Relaxed point defects in Zn2V2O7 (C2/c)

Each is one defect in a periodic cell, named by the atoms that it adds and removes. Nearby atoms may have rearranged, and its site needn't be the most stable one. Unless it was free, the lattice is the bulk crystal's, which may come from another functional.

One O vacancy (O55V16Zn16, net moment 2 μB), relaxed in r2SCAN:
87
Lattice="-3.7511 0 -9.3889 7.4703 -8.262 -0.0018 -18.6917 0 -9.3853" pbc="T T T"
O -14.48 -7.524 -17.872
O -18.248 -3.382 -17.797
V -17.554 -2.152 -16.834
O -15.901 -2.624 -16.367
V -13.837 -7.145 -16.324
O -12.082 -6.76 -16.343
O -14.701 -6.008 -15.39
O -18.487 -1.909 -15.411
O -13.513 -3.403 -15.094
O -9.734 -7.518 -15.029
Zn -7.902 -7.686 -14.256
Zn -11.656 -3.567 -14.287
Zn -14.464 -4.803 -13.881
Zn -18.181 -0.639 -13.902
O -12.638 -4.968 -13.09
O -16.33 -0.856 -13.118
O -11.906 -7.627 -13.023
O -4.467 -7.622 -13.004
O -8.24 -3.553 -12.959
O -15.63 -3.518 -13.04
O -11.489 -2.29 -12.775
O -7.727 -6.373 -12.737
V -15.67 -2.11 -12.163
V -8.222 -2.083 -12.2
V -11.948 -6.217 -12.149
V -4.493 -6.202 -12.144
O -10.286 -5.774 -11.712
O -14.018 -1.677 -11.694
V -8.629 -6.2 -11.287
V -12.348 -2.097 -11.302
O -12.842 -6.413 -10.695
O -5.391 -6.398 -10.689
O -16.6 -2.321 -10.74
O -9.089 -2.195 -10.724
O -8.653 -7.656 -10.51
O -4.969 -3.502 -10.531
O -1.217 -7.614 -10.449
O -12.337 -3.507 -10.416
O -11.667 -0.827 -10.379
O -8.014 -4.985 -10.202
Zn -17.308 -0.695 -9.679
Zn -13.547 -4.786 -9.594
Zn -9.846 -0.649 -9.571
Zn -6.046 -4.802 -9.543
Zn -8.631 -3.374 -9.26
Zn -5.15 -7.68 -9.186
Zn 2.337 -7.676 -9.194
Zn -1.41 -3.564 -9.198
O -3.296 -7.525 -8.391
O -6.907 -3.362 -8.392
O -2.586 -4.845 -8.294
O -13.734 -0.753 -8.324
O -6.35 -0.653 -8.337
O -9.645 -2.076 -8.158
O -2.101 -1.952 -8.172
O -5.815 -6.092 -8.077
O 1.626 -6.048 -8.093
V -2.599 -6.272 -7.447
V -6.302 -2.048 -7.426
O -0.93 -6.709 -7.074
O -4.659 -2.386 -6.989
V -2.92 -2.079 -6.654
V -6.698 -6.265 -6.595
V 0.724 -6.241 -6.648
V -10.481 -2.172 -6.63
O -3.441 -6.073 -5.962
O -7.273 -1.915 -6.001
O -2.959 -0.393 -5.892
O 0.671 -4.822 -5.791
O -10.474 -0.739 -5.793
O 1.392 -7.479 -5.672
O -6.729 -4.844 -5.723
O -2.343 -3.263 -5.535
Zn -0.475 -3.544 -4.897
Zn 3.154 -7.691 -4.785
Zn -3.276 -4.756 -4.497
Zn -7.087 -0.655 -4.521
O -5.209 -0.896 -3.798
O -1.423 -4.974 -3.72
O 3.483 -6.412 -3.362
O -0.208 -2.266 -3.414
O -2.805 -1.621 -2.466
O 0.923 -5.747 -2.339
V -1.149 -2.08 -1.99
V 2.58 -6.197 -1.915
O 3.294 -4.965 -0.964
O -0.477 -0.852 -1.014
